Relaxed structures from a DFT study of an ordered monolayer of the phosphonic acid C12H11O3P (R-PO(OH)2 → RPO3H* + ½ H2, R = biphenyl-4-yl) on bare W(110)

They can include metastable forms, forms that only their symmetry keeps from distorting, and reference structures, such as a clean host or a free molecule. Many lattices were held, and may come from another functional. Learned potentials proposed many of the starting structures, and made any amorphous part.

A slab (24 C, 20 H, 6 O, 2 P and 24 W atoms), relaxed in rev-vdW-DF2 with the first 12 atoms held:
76
Lattice="0 7.7436 0 -5.4756 0 0 0 0 36" pbc="T T F"
W -4.563 1.291 1
W -1.825 1.291 1
W -2.738 3.872 1
W 0 3.872 1
W -3.65 6.453 1
W -0.913 6.453 1
W -2.738 0 3.235
W 0 0 3.235
W -3.65 2.581 3.235
W -0.913 2.581 3.235
W -4.563 5.162 3.235
W -1.825 5.162 3.235
W -4.571 1.289 5.48
W -1.818 1.288 5.481
W -5.473 3.872 5.493
W -2.725 3.873 5.478
W -3.664 6.454 5.486
W -0.913 6.455 5.497
W -3.613 2.58 7.637
W -2.783 0.011 7.668
W -0.875 2.597 7.729
W -4.565 5.14 7.709
W -1.815 5.178 7.667
W -0.039 7.712 7.742
O -2.827 0.11 9.898
O -3.566 2.514 9.88
O -0.675 2.768 9.876
O -0.246 7.478 9.915
O -4.463 4.806 9.984
O -1.913 5.485 9.964
H -3.372 1.53 10.12
H -2.897 5.224 10.12
P -4.848 3.365 10.4
P -1.619 7.045 10.402
H -1.243 2.128 12.197
C -4.827 3.169 12.172
C -1.671 6.964 12.183
H -5.226 5.976 12.289
H -3.608 0.173 12.419
H -2.908 4.147 12.501
C -0.397 2.471 12.796
C -0.622 6.316 12.853
C -2.778 7.409 12.922
C -3.742 3.603 12.956
C -0.358 2.209 14.159
C -0.697 6.087 14.221
C -3.712 3.337 14.323
C -2.838 7.186 14.297
H -1.195 1.658 14.59
H -5.339 5.563 14.691
H -3.719 7.545 14.833
H -2.848 3.688 14.891
C -4.752 2.626 14.963
C -1.813 6.496 14.98
H -1.098 1.181 16.434
C -4.717 2.321 16.416
C -1.901 6.198 16.433
H -0.062 5.03 16.516
H -2.852 3.373 16.841
H -3.766 7.273 16.791
C -0.264 1.563 17.024
C -0.91 5.427 17.076
C -3.671 2.775 17.247
C -2.97 6.664 17.225
C -0.249 1.276 18.386
C -0.975 5.144 18.439
C -3.655 2.485 18.611
C -3.038 6.376 18.588
H -1.06 0.68 18.813
H -0.185 4.54 18.894
C -4.682 1.738 19.192
H -2.826 2.852 19.219
C -2.039 5.621 19.206
H -3.884 6.753 19.167
H -4.666 1.514 20.261
H -2.095 5.401 20.275

A slab (24 C, 20 H, 6 O, 2 P and 24 W atoms), relaxed in rev-vdW-DF2 with the first 12 atoms held:
76
Lattice="0 7.7436 0 -5.4756 0 0 0 0 36" pbc="T T F"
W -4.563 1.291 1
W -1.825 1.291 1
W -2.738 3.872 1
W 0 3.872 1
W -3.65 6.453 1
W -0.913 6.453 1
W -2.738 0 3.235
W 0 0 3.235
W -3.65 2.581 3.235
W -0.913 2.581 3.235
W -4.563 5.162 3.235
W -1.825 5.162 3.235
W -4.562 1.291 5.493
W -1.816 1.294 5.48
W -2.751 3.874 5.481
W -0.002 3.872 5.499
W -3.654 6.45 5.48
W -0.904 6.451 5.482
W -2.704 7.74 7.637
W -5.452 0.01 7.722
W -3.656 2.548 7.708
W -0.92 2.606 7.675
W -4.576 5.144 7.735
W -1.857 5.169 7.673
O -5.277 0.082 9.925
O -3.767 2.188 9.934
O -4.723 5.07 9.901
O -1.865 5.26 9.873
O -2.667 7.683 9.881
H -5.231 2.635 10.079
O -0.731 2.993 10.052
H -2.446 6.703 10.111
P -3.979 0.721 10.401
P -0.601 4.578 10.412
H -1.939 1.802 12.043
C -3.84 0.762 12.176
C -0.666 4.69 12.195
H -2.614 5.644 12.226
H -4.23 3.719 12.53
H -0.226 7.506 12.642
C -2.713 1.412 12.713
C -1.767 5.293 12.822
C -4.822 0.271 13.045
C -5.092 4.209 12.993
C -2.594 1.59 14.085
C -1.79 5.46 14.203
C -4.694 0.456 14.42
C -5.129 4.367 14.375
H -1.71 2.115 14.452
H -2.659 5.958 14.637
C -3.59 1.136 14.977
H -4.285 3.987 14.954
C -0.726 5.022 15.018
H -0.016 0.076 15.061
H -1.625 2.516 16.332
C -3.493 1.396 16.436
C -0.72 5.273 16.483
H -2.574 6.42 16.509
H -4.339 4.205 16.899
H -5.331 0.356 16.983
C -2.42 2.135 16.976
C -1.746 6.021 17.097
C -4.479 0.94 17.335
C -5.157 4.8 17.311
C -2.339 2.412 18.34
C -1.735 6.285 18.466
C -4.399 1.218 18.699
H -1.495 2.996 18.715
C -5.144 5.067 18.679
H -2.546 6.875 18.899
C -3.33 1.956 19.212
H -4.319 4.686 19.285
C -0.695 5.809 19.267
H -5.187 0.851 19.361
H -3.27 2.175 20.281
H -0.683 6.017 20.34

A slab (24 C, 20 H, 6 O, 2 P and 24 W atoms), relaxed in rev-vdW-DF2 with the first 12 atoms held:
76
Lattice="-4.563 5.1624 0 -3.6504 -5.1624 0 0 0 36" pbc="T T F"
W -2.738 -3.872 1
W -6.388 -1.291 1
W -3.65 -1.291 1
W -0.913 -1.291 1
W -4.563 1.291 1
W -1.825 1.291 1
W -4.563 -2.581 3.235
W -1.825 -2.581 3.235
W -5.476 0 3.235
W -2.738 0 3.235
W 0 0 3.235
W -3.65 2.581 3.235
W -2.742 -3.866 5.489
W -6.389 -1.292 5.483
W -3.642 -1.295 5.481
W -4.567 1.297 5.481
W -1.824 1.29 5.498
W -5.473 3.872 5.476
W -5.444 -0.006 7.635
W -4.583 -2.577 7.704
W -1.859 -2.592 7.721
W -8.184 -0.006 7.69
W -2.703 -0.003 7.669
W -3.694 2.58 7.697
O -6.531 2.309 9.83
O -8.008 0.093 9.908
O -5.461 0.053 9.948
O -3.727 2.41 9.877
O -4.833 -2.551 9.955
O -2.396 0.254 10.004
H -5.35 -0.937 10.145
H -1.449 -0.082 10.125
P -6.79 0.912 10.378
P -2.434 1.836 10.423
H -1.498 -2.068 12.074
C -6.809 1.069 12.154
C -2.41 1.77 12.209
H -3.977 0.279 12.323
H -4.461 -1.952 12.43
H -3.94 4.249 12.559
C -6.367 2.274 12.729
C -3.283 0.904 12.89
C -5.177 -2.593 12.95
C -7.234 0.026 12.992
C -6.339 2.423 14.109
C -5.188 -2.641 14.339
C -3.287 0.862 14.281
C -7.179 0.177 14.375
H -1.467 -1.776 14.527
H -4.01 0.22 14.79
H -4.47 -2.036 14.897
H -7.465 -0.666 15.008
C -6.722 1.371 14.967
C -2.422 1.678 15.036
C -6.642 1.52 16.435
H -5.06 2.999 16.378
C -2.441 1.657 16.514
H -5.51 -1.425 16.736
H -3.029 -0.427 16.677
H -3.632 -5.09 16.885
C -5.738 2.429 17.017
C -2.796 0.494 17.221
C -5.757 -2.356 17.254
C -7.454 0.759 17.298
C -5.654 2.579 18.398
C -5.772 -2.371 18.647
C -2.814 0.48 18.615
C -7.364 0.904 18.681
H -4.93 3.278 18.819
H -3.078 -0.443 19.138
H -5.522 -1.459 19.195
C -6.465 1.815 19.24
H -3.457 -4.846 19.327
C -2.476 1.628 19.334
H -6.397 1.929 20.325
H -2.49 1.617 20.427

A slab (24 C, 20 H, 6 O, 2 P and 24 W atoms), relaxed in rev-vdW-DF2 with the first 12 atoms held:
76
Lattice="5.4756 7.7436 0 -3.6504 2.5812 0 0 0 36" pbc="T T F"
W -1.825 1.291 1
W 0.913 1.291 1
W 0 3.872 1
W 2.738 3.872 1
W 1.825 6.453 1
W 4.563 6.453 1
W 0 0 3.235
W -0.913 2.581 3.235
W 1.825 2.581 3.235
W 0.913 5.162 3.235
W 3.65 5.162 3.235
W 2.738 7.744 3.235
W -1.826 1.29 5.474
W 0.913 1.293 5.493
W 0.001 3.874 5.485
W 2.736 3.87 5.476
W 1.826 6.454 5.49
W 4.565 6.456 5.484
W 0.001 0.005 7.669
W -0.924 2.576 7.675
W 1.819 2.574 7.729
W 0.914 5.168 7.67
W 3.644 5.155 7.675
W 2.739 7.737 7.718
O -0.923 2.451 9.88
O 1.644 2.498 9.899
O 0.013 7.596 9.866
O 2.6 7.645 9.874
O 1.192 5.413 10.032
H -2.439 2.423 10.133
O -3.38 2.833 10.066
H 2.117 4.985 10.123
P 0.369 1.834 10.42
P 1.32 7.003 10.398
C 0.381 1.938 12.21
H 0.234 4.103 12.189
C 1.303 7.133 12.172
H -0.792 6.577 12.324
H 3.387 7.673 12.375
H -3.161 2.384 12.572
C 0.357 3.208 12.809
C 0.096 6.929 12.859
C 2.434 7.543 12.894
C 0.491 0.8 13.02
C 0.506 3.332 14.19
C 0.007 7.218 14.213
C 2.339 7.81 14.257
C 0.631 0.935 14.401
H 0.495 4.331 14.634
H 2.692 4.511 14.697
H 3.246 8.133 14.773
C 1.109 7.707 14.944
C 0.68 2.2 15.004
H -2.91 2.626 15.026
H -0.568 5.265 16.163
C 0.952 8.127 16.357
C 0.977 2.302 16.465
H 2.445 5.265 16.456
H 3.052 8.519 16.673
C -1.361 5.119 16.899
C 3.348 5.548 16.999
H -1.05 1.978 17.112
C 2.058 8.552 17.115
C -0.018 2.114 17.432
C -1.051 5.16 18.259
C 3.22 5.912 18.337
C 1.926 8.955 18.44
H -0.021 5.341 18.571
C 0.291 2.145 18.792
H 2.234 5.888 18.806
H 2.808 9.284 18.994
C 4.331 6.332 19.068
C 1.602 2.376 19.212
H -0.501 2.004 19.531
H 4.225 6.634 20.113
H -1.807 4.983 20.277

A slab (24 C, 20 H, 6 O, 2 P and 28 W atoms), relaxed in rev-vdW-DF2 with the first 14 atoms held:
80
Lattice="4.563 10.3248 0 -3.6504 2.5812 0 0 0 36" pbc="T T F"
W -1.825 1.291 1
W -2.738 3.872 1
W 0 3.872 1
W -0.913 6.453 1
W 1.825 6.453 1
W 0.913 9.034 1
W 3.65 9.034 1
W 0 0 3.235
W -0.913 2.581 3.235
W -1.825 5.162 3.235
W 0.913 5.162 3.235
W 0 7.744 3.235
W 2.738 7.744 3.235
W 1.825 10.325 3.235
W 1.827 6.452 5.449
W -1.827 1.292 5.497
W -2.739 3.874 5.48
W 0.003 3.872 5.501
W -0.91 6.456 5.493
W 0.913 9.034 5.488
W 3.65 9.037 5.498
W 0 7.745 7.604
W -0.903 2.586 7.673
W -1.835 5.153 7.685
W 0.937 5.181 7.747
W 2.72 7.729 7.684
W 1.811 10.315 7.695
W 4.553 10.319 7.727
O -1.801 5.009 9.887
O 0.767 5.084 9.875
O 0.843 12.734 9.874
O 2.833 8.087 10.003
O 1.643 10.29 9.966
O -0.609 2.838 10.108
H 2.124 8.812 10.123
H 0.329 2.424 10.172
P -0.49 4.426 10.432
P 0.622 11.33 10.427
H -0.596 0.719 12.093
H 0.83 6.357 12.121
C -0.447 4.611 12.206
C 0.473 11.474 12.202
H -1.703 2.897 12.612
H 0.536 9.344 12.628
C 0.228 5.71 12.766
C 3.943 10.172 12.751
C -1.178 3.755 13.04
C 0.397 10.348 13.041
C 0.122 5.969 14.129
C 3.703 10.324 14.112
C -1.274 4.018 14.402
C 0.157 10.509 14.404
H -1.032 1.001 14.515
H 0.657 6.825 14.552
H -1.89 3.366 15.029
C -0.652 5.145 14.969
C 3.626 9.208 14.965
H 0.139 9.63 15.056
H -0.87 7.611 16.076
C -0.846 5.471 16.398
C 3.329 9.395 16.401
H -0.088 0.904 16.582
H 2.102 7.617 16.579
C -0.931 6.811 16.819
H -0.891 3.411 17.068
C 2.519 8.484 17.1
C 3.819 10.518 17.094
C -0.984 4.459 17.365
C -1.145 7.128 18.159
C 2.198 8.697 18.441
C 3.504 10.726 18.435
H 2.426 5.595 18.461
C -1.201 4.777 18.704
H -0.655 1.274 18.955
H 1.542 7.99 18.956
C -1.282 6.112 19.109
C 2.686 9.819 19.114
H -1.296 3.975 19.441
H -1.457 6.361 20.158
H 2.429 9.986 20.162

A slab (24 C, 20 H, 6 O, 2 P and 28 W atoms), relaxed in rev-vdW-DF2 with the first 14 atoms held:
80
Lattice="-9.1259 2.5812 0 -0.9126 -5.1624 0 0 0 36" pbc="T T F"
W -2.738 -3.872 1
W -9.126 -1.291 1
W -6.388 -1.291 1
W -3.65 -1.291 1
W -0.913 -1.291 1
W -7.301 1.291 1
W -4.563 1.291 1
W -7.301 -2.581 3.235
W -4.563 -2.581 3.235
W -1.825 -2.581 3.235
W -8.213 0 3.235
W -5.476 0 3.235
W -2.738 0 3.235
W 0 0 3.235
W -2.734 -3.869 5.494
W -9.131 -1.284 5.48
W -6.373 -1.3 5.481
W -3.65 -1.294 5.499
W -0.924 -1.279 5.487
W -7.302 1.291 5.477
W -4.56 1.287 5.483
W -8.218 0.009 7.587
W -10.032 -2.574 7.722
W -7.301 -2.586 7.656
W -4.546 -2.602 7.711
W -1.793 -2.556 7.747
W -5.51 -0.026 7.724
W -2.759 0.012 7.665
O -7.182 -2.467 9.922
O -1.647 -2.266 9.939
O -5.749 -0.246 9.903
O -0.061 -0.146 9.926
O -4.674 -2.618 9.971
O -2.665 0.017 9.962
H -3.695 -4.188 10.226
H -8.066 -2.223 10.293
P -5.799 -1.683 10.407
P -1.337 -0.847 10.41
C -6.016 -1.653 12.183
C -1.366 -0.787 12.198
H -6.847 0.346 12.157
H -2.892 -2.314 12.328
H -0.798 -4.378 12.382
H -5.276 -3.665 12.516
C -6.608 -0.525 12.775
C -2.269 -1.612 12.888
C -0.577 0.126 12.916
C -5.719 -2.775 12.973
C -6.883 -0.517 14.141
C -1.61 -4.948 14.304
C -6 -2.758 14.339
C -2.376 -1.526 14.272
H -7.353 0.362 14.592
H -3.094 -2.159 14.8
H -0.997 -4.23 14.856
C -6.583 -1.63 14.941
H -5.763 -3.634 14.951
C -1.597 -0.611 15
H -7.533 2.062 16.281
H -3.542 -3.703 16.426
C -6.886 -1.603 16.396
C -1.758 -0.519 16.475
H -5.393 -0.102 16.846
H -0.927 -2.482 16.865
C -7.891 -2.422 16.935
C -2.329 0.621 17.06
C -1.383 -1.588 17.303
C -6.188 -0.735 17.25
C -8.204 -2.361 18.295
C -2.538 0.687 18.439
C -6.488 -0.689 18.613
C -1.575 -1.516 18.684
H -8.089 2.169 18.691
H -3.908 -3.582 18.872
C -7.5 -1.496 19.137
H -1.269 -2.356 19.313
C -2.159 -0.382 19.255
H -5.929 -0.012 19.263
H -7.742 -1.451 20.201
H -2.319 -0.331 20.334

A slab (24 C, 20 H, 6 O, 2 P and 28 W atoms), relaxed in rev-vdW-DF2 with the first 14 atoms held:
80
Lattice="0 7.7436 0 -6.3882 2.5812 0 0 0 36" pbc="T T F"
W -1.825 1.291 1
W -5.476 3.872 1
W -2.738 3.872 1
W 0 3.872 1
W -3.65 6.453 1
W -0.913 6.453 1
W -4.563 9.034 1
W 0 0 3.235
W -3.65 2.581 3.235
W -0.913 2.581 3.235
W -4.563 5.162 3.235
W -1.825 5.162 3.235
W -5.476 7.744 3.235
W -2.738 7.744 3.235
W -1.824 1.29 5.474
W -5.479 3.873 5.503
W -2.743 3.878 5.491
W -0.908 6.445 5.489
W -6.371 6.451 5.482
W -3.668 6.456 5.482
W -4.56 9.034 5.504
W -1.826 5.161 7.615
W -6.369 2.598 7.679
W -3.667 2.563 7.675
W -0.949 2.615 7.667
W -4.571 5.135 7.747
W -2.704 7.711 7.663
W -5.47 7.769 7.748
O -1.028 2.688 9.878
O -4.813 4.946 9.922
O -2.62 7.616 9.871
O -5.23 7.938 9.906
O -0.041 0.358 10.07
H -1.034 7.869 10.149
O -3.616 2.183 10.16
H -2.622 2.413 10.199
P -6.182 4.527 10.426
P -3.862 8.33 10.44
H -1.627 3.366 12.181
C -6.277 4.653 12.211
H -1.925 7.024 12.17
C -3.842 8.035 12.207
H -4.53 3.426 12.571
H -5.796 8.897 12.553
C -0.929 2.803 12.808
C -2.76 7.355 12.792
C -5.364 3.967 13.026
C -4.928 8.412 13.01
C -1.081 2.805 14.192
C -2.759 7.078 14.156
C -5.534 3.957 14.408
C -4.91 8.152 14.377
H -1.916 3.35 14.644
H -1.907 6.555 14.602
C -0.213 2.065 15.013
H -4.828 3.404 15.035
C -3.825 7.486 14.975
H -5.767 8.436 14.994
H -3.229 5.141 16.206
C -3.824 7.207 16.427
C -0.425 1.984 16.474
H -0.163 7.584 16.54
H -0.749 4.107 16.75
C -3.485 5.934 16.914
H -4.407 9.214 16.989
C -0.343 0.744 17.128
C -0.708 3.128 17.237
C -4.18 8.207 17.348
C -3.53 5.66 18.281
C -0.533 0.646 18.506
C -0.879 3.033 18.618
H -3.305 4.652 18.636
C -4.203 7.938 18.716
H -0.495 7.411 18.99
H -1.06 3.938 19.203
C -3.888 6.661 19.186
C -0.795 1.794 19.257
H -4.461 8.735 19.419
H -0.937 1.722 20.338
H -3.926 6.445 20.256

A slab (12 C, 10 H, 3 O, 1 P and 16 W atoms), relaxed in rev-vdW-DF2 with the first 8 atoms held:
42
Lattice="3.6504 5.1624 0 -3.6504 2.5812 0 0 0 36" pbc="T T F"
W -1.825 1.291 1
W 0.913 1.291 1
W 0 3.872 1
W 2.738 3.872 1
W 0 0 3.235
W -0.913 2.581 3.235
W 1.825 2.581 3.235
W 0.913 5.162 3.235
W -1.817 1.3 5.515
W 0.905 1.282 5.514
W -0.001 3.877 5.466
W -0.912 6.451 5.464
W 1.832 2.591 7.61
W 0.893 5.15 7.61
W -0.89 2.636 7.77
W -0.029 7.694 7.768
O -0.804 2.531 9.934
O 3.402 5.194 9.855
P -0.219 1.311 10.697
H -1.714 3.605 10.72
H 0.857 5.232 11.041
O -2.396 4.218 11.169
C 1.159 5.655 12.006
C -1.233 1.103 12.148
H -0.715 5.183 12.918
C 0.276 5.615 13.081
C -0.87 1.651 13.384
H 0.105 2.13 13.505
C 0.622 6.169 14.33
C -1.754 1.59 14.456
H -1.605 4.599 14.7
H -1.439 2.004 15.414
C -1.458 5.337 15.492
C -0.334 6.182 15.463
H 0.395 2.172 16.528
C 1.267 2.83 16.533
C -0.164 7.074 16.538
H -2.957 2.586 16.553
C 1.441 3.736 17.581
C 2.566 4.561 17.582
H 0.703 3.803 18.383
H 2.722 5.276 18.394

A slab (12 C, 10 H, 3 O, 1 P and 16 W atoms), relaxed in rev-vdW-DF2 with the first 8 atoms held:
42
Lattice="5.4756 0 0 -1.8252 5.1624 0 0 0 36" pbc="T T F"
W 0.913 1.291 1
W 3.65 1.291 1
W 0 3.872 1
W 2.738 3.872 1
W 0 0 3.235
W 2.738 0 3.235
W -0.913 2.581 3.235
W 1.825 2.581 3.235
W 0.911 1.29 5.499
W 3.639 1.296 5.467
W 0.008 3.865 5.486
W 2.741 3.872 5.497
W 5.457 0.014 7.599
W -0.904 2.587 7.738
W 1.86 2.571 7.683
W 0.902 5.152 7.724
O -0.773 2.755 9.898
O 1.791 2.668 9.998
O 0.711 4.954 9.963
H 1.849 1.712 10.268
P 0.438 3.519 10.424
C 0.368 3.484 12.209
H -0.356 1.44 12.275
H 2.893 0.352 12.468
C -0.073 2.32 12.862
C 0.734 4.603 12.971
C -0.148 2.283 14.251
C 0.638 4.565 14.359
H -0.457 1.359 14.747
H 2.698 0.3 14.938
C 0.194 3.408 15.026
H 3.739 2.193 16.507
C 0.075 3.381 16.499
H 1.853 4.569 16.855
C 4.496 2.689 17.121
C 1.005 4.052 17.313
C 4.373 2.671 18.509
C 0.882 4.033 18.701
H 3.533 2.144 18.968
C -0.172 3.342 19.306
H 1.625 4.548 19.314
H -0.268 3.329 20.393

A slab (12 C, 10 H, 3 O, 1 P and 16 W atoms), relaxed in rev-vdW-DF2 with the first 8 atoms held:
42
Lattice="3.6504 5.1624 0 -3.6504 2.5812 0 0 0 36" pbc="T T F"
W -1.825 1.291 1
W 0.913 1.291 1
W 0 3.872 1
W 2.738 3.872 1
W 0 0 3.235
W -0.913 2.581 3.235
W 1.825 2.581 3.235
W 0.913 5.162 3.235
W -1.825 1.291 5.499
W 0.909 1.288 5.508
W -0.001 3.874 5.486
W -0.913 6.45 5.458
W 0.91 5.166 7.602
W -0.906 2.6 7.685
W 1.836 2.6 7.69
W -0.015 7.72 7.759
O 0.007 0.201 9.9
O -0.779 2.639 9.902
O -1.974 4.811 10.099
H -1.288 4.044 10.159
P 0.218 1.609 10.445
C 0.135 1.521 12.228
H 1.999 5.459 12.175
H 1.904 2.716 12.596
C -0.902 0.775 12.813
C 1.089 2.142 13.047
C 2.683 5.801 14.196
C 1.017 1.998 14.431
H 1.865 5.232 14.646
C -0.002 1.238 15.028
H -1.86 5.027 15.062
H -0.455 6.675 16.379
C -0.045 1.051 16.494
H 0.371 3.125 16.954
C 3.348 4.947 17.046
C 0.191 2.128 17.365
C 3.332 4.76 18.427
C 0.163 1.943 18.747
H -0.498 6.344 18.836
C -0.088 0.678 19.283
H 0.33 2.796 19.41
H -0.102 0.533 20.365
